Relaxed surfaces of Cd3TeS2 (Fdd2)

Miller indices refer to the conventional cell with roughly a = 8.7 Å, b = 26.1 Å, c = 12.3 Å. A slab's termination, or an adsorbate's site, needn't be the most stable one. Unless it was free, the lattice is the bulk crystal's, which may come from another functional.

A (132) slab (60 Cd, 40 S and 20 Te atoms), relaxed in r2SCAN+rVV10 with the first 24 atoms held:
120
Lattice="18.1878 0 0 6.0724 17.1567 0 0 0 23.3204" pbc="T T F"
Cd 8.461 1.65 11.481
Cd 14.524 5.946 11.476
Cd 12.457 0.442 11.552
S 5.991 1.046 11.64
Te 1.926 2.476 11.613
Cd 18.534 4.788 11.636
S 12.054 5.343 11.635
Te 20.128 15.319 11.627
S 16.127 3.95 11.69
S 8.109 6.841 11.703
S 4.004 8.239 11.69
Te 18.237 9.723 11.712
Cd 20.933 10.478 11.719
S 14.177 11.122 11.708
Cd 16.587 11.986 11.686
S 10.064 12.53 11.695
Cd 12.538 13.05 11.708
Te 6.121 13.988 11.726
Cd 8.813 14.76 11.723
Cd 22.752 16.298 11.68
S 16.129 16.819 11.695
Cd 4.631 3.17 11.836
Cd 10.597 7.434 11.844
Cd 6.486 8.814 11.795
Te 11.998 5.094 6.982
Te 18.077 9.592 6.958
Te 16.231 16.784 7.042
Te 16.197 3.769 7.07
S 6.014 1.017 7.329
S 1.979 2.352 7.254
S 7.967 6.516 7.299
S 3.843 8.079 7.341
S 9.949 12.498 7.318
S 6.037 14.057 7.316
S 20.237 15.337 7.335
S 14.097 10.951 7.383
Cd 4.332 2.73 7.83
Cd 14.514 5.813 7.824
Cd 10.308 7.106 7.752
Cd 6.26 8.206 7.788
Cd 12.361 12.646 7.793
Cd 8.363 1.543 7.88
Cd 20.621 10.019 7.919
Cd 16.421 11.57 7.93
Cd 12.711 0.083 7.963
Cd 18.753 4.246 7.976
Cd 8.411 14.314 7.974
Cd 22.57 15.756 8
Cd 1.427 0.948 9.272
Cd 5.424 12.651 9.305
Cd 19.648 13.824 9.268
Cd 17.633 8.2 9.359
Cd 11.497 16.948 9.448
Cd 11.583 3.916 9.505
S 15.17 7.493 9.54
Te 6.947 10.313 9.458
Cd 9.56 11.293 9.495
S 21.209 11.821 9.531
Te 13.129 14.677 9.503
Cd 15.83 15.488 9.502
S 17.131 0.448 9.554
S 13.181 1.899 9.607
Cd 15.679 2.578 9.558
S 9.104 3.222 9.581
Te 5.062 4.738 9.563
Cd 7.779 5.415 9.574
S 19.138 6.134 9.565
Cd 3.361 6.968 9.551
Te 11.147 8.986 9.568
Cd 13.86 9.699 9.567
S 17.16 13.294 9.564
S 9.083 16.124 9.567
S 19.179 6.129 13.728
S 17.187 0.398 13.84
Te 9.011 3.223 13.754
S 5.029 4.77 13.781
Cd 3.466 6.823 13.791
Te 15.094 7.475 13.764
S 11.077 9.051 13.752
Cd 13.534 9.793 13.823
S 6.995 10.376 13.756
Cd 9.476 11.088 13.771
S 21.258 11.828 13.844
S 17.179 13.258 13.814
Cd 15.823 15.42 13.85
S 9.118 16.162 13.818
Te 13.183 1.833 13.886
Cd 15.879 2.584 13.877
Cd 11.636 4.161 13.897
Cd 7.471 5.567 13.867
Te 13.121 14.668 13.918
Cd 11.544 16.987 13.871
Cd 1.475 1.029 14.014
Cd 19.67 13.829 13.991
Cd 17.764 8.221 14.08
Cd 5.54 12.469 14.061
Cd 16.419 11.425 15.346
Cd 22.492 15.699 15.335
Cd 18.593 4.391 15.41
Cd 20.409 10.103 15.429
Cd 8.327 14.384 15.38
Cd 8.457 1.175 15.527
Cd 4.572 2.978 15.451
Cd 10.649 7.289 15.463
Cd 6.413 8.716 15.512
Cd 14.485 5.472 15.567
Cd 18.544 16.927 15.572
Cd 12.419 12.667 15.678
S 6.031 1.056 15.991
S 16.255 3.843 16.025
S 14.105 10.91 16.01
S 5.964 13.985 16.016
S 12.082 5.37 16.058
S 18.065 9.724 16.07
S 20.193 15.162 16.064
S 16.158 16.568 16.073
Te 3.851 8.074 16.284
Te 9.795 12.245 16.321
Te 2.042 2.42 16.393
Te 8.105 6.738 16.351

A (010) slab (12 Cd, 8 S and 4 Te atoms), relaxed in r2SCAN+rVV10:
24
Lattice="7.4221 0 0 -2.4644 7.0011 0 0 0 25.2413" pbc="T T F"
Te 3.72 2.594 6.964
S -1.116 6.075 7.155
Cd 6.069 3.72 7.826
Cd 3.486 0.027 7.941
Cd -2.436 6.98 9.089
S 0.172 2.513 9.383
Cd 2.598 3.413 9.396
S 2.657 6.003 9.524
Te -1.083 6.044 11.423
S 3.864 2.502 11.472
Cd -1.123 3.245 11.453
Cd 1.573 6.945 11.667
Cd 2.805 3.445 13.575
Te 0.15 2.543 13.819
S 2.631 6.003 13.77
Cd -2.355 6.746 13.788
S 3.889 2.502 15.717
Cd 1.366 6.913 15.845
S -1.06 6.013 15.858
Cd -1.204 3.479 16.152
Cd 2.254 3.528 17.3
Cd 7.301 0.22 17.416
S 0.116 2.575 18.086
Te 2.488 6.095 18.277

A (100) slab (36 Cd, 24 S and 12 Te atoms), relaxed in r2SCAN+rVV10:
72
Lattice="12.1144 0 0 -6.0572 12.8701 0 0 0 25.4197" pbc="T T F"
Te 1.499 2.009 6.947
Te 1.176 10.896 6.941
S 7.373 2.21 7.23
S -4.453 10.633 7.223
S 1.349 6.418 7.276
S 7.46 6.452 7.344
Cd 2.431 8.585 7.702
Cd 8.638 0.198 7.933
Cd 8.526 4.292 7.853
Cd 2.595 4.373 7.859
Cd -3.434 8.502 7.973
Cd -3.255 12.664 7.955
Cd 6.034 10.833 9.113
Cd 5.873 2.154 9.247
Cd 0.105 1.959 9.37
Cd 6.071 6.26 9.433
S 4.468 4.267 9.52
Cd 0.113 6.618 9.463
S -1.467 8.62 9.53
Te 4.472 8.556 9.547
Cd -0.037 10.764 9.469
S 4.527 12.854 9.481
Te -1.447 4.3 9.578
S 4.57 0.008 9.684
S 1.49 2.18 11.539
Cd -3.034 8.466 11.545
S 1.513 10.682 11.539
Te -4.587 10.809 11.549
Te 7.558 2.067 11.556
Cd 2.919 4.31 11.577
S 1.502 6.441 11.646
S 7.547 6.433 11.552
Cd 3.147 12.652 11.658
Cd 3.103 0.216 11.791
Cd 9.061 4.418 11.885
Cd 2.911 8.561 11.908
Cd -0.118 2.126 13.512
Cd -0.025 10.853 13.535
Cd 6.132 6.651 13.629
S 10.588 0.006 13.774
Cd 0.119 6.217 13.762
Cd 5.948 10.745 13.843
Cd 6.052 2.031 13.874
S -1.515 4.247 13.881
Te 4.499 4.374 13.87
Te -1.527 8.502 13.864
S 4.519 8.615 13.881
S -1.539 12.868 13.868
S 7.598 6.443 15.736
Te 1.582 10.736 15.842
Te 1.443 2.121 15.872
S 7.619 2.185 15.889
S 1.499 6.419 15.938
S -4.618 10.702 15.9
Cd 9.199 0.183 15.957
Cd 9.049 4.329 15.951
Cd 3.133 8.394 16.05
Cd -3.015 12.695 15.987
Cd -3.213 8.589 16.173
Cd 3.005 4.398 16.306
Cd 5.651 2.067 17.446
Cd 5.831 6.229 17.465
Cd -0.448 6.633 17.487
Cd -0.559 10.727 17.567
Cd 5.623 10.808 17.561
Cd -0.597 2.15 17.718
S 4.431 0.017 18.076
S 4.377 12.853 18.144
S 4.633 4.198 18.196
S -1.713 8.645 18.19
Te -1.852 4.461 18.479
Te 4.528 8.444 18.472

A (010) slab with CO added as an adsorbate (1 C, 12 Cd, 1 O, 8 S and 4 Te atoms), relaxed in r2SCAN+rVV10 with the first 12 atoms held:
26
Lattice="7.4221 0 0 -2.4644 7.0011 0 0 0 25.2413" pbc="T T F"
Te 3.72 2.594 5.714
S -1.116 6.075 5.905
Cd 6.069 3.72 6.576
Cd 3.486 0.027 6.691
Cd -2.436 6.98 7.839
S 0.172 2.513 8.133
Cd 2.598 3.413 8.146
S 2.657 6.003 8.274
S 3.864 2.502 10.222
Cd -1.123 3.245 10.203
Te -1.083 6.044 10.173
Cd 1.573 6.945 10.417
Cd 2.807 3.438 12.328
S 2.631 5.996 12.517
Cd -2.356 6.735 12.547
Te 0.153 2.53 12.564
S 3.874 2.493 14.481
S -1.059 5.988 14.599
Cd 1.36 6.902 14.583
Cd -1.202 3.444 14.888
Cd 2.239 3.523 16.061
Cd 0.003 0.15 16.318
S 0.101 2.57 16.852
Te 2.49 6.098 17.022
C -1.176 6.126 18.357
O -0.927 5.622 19.329
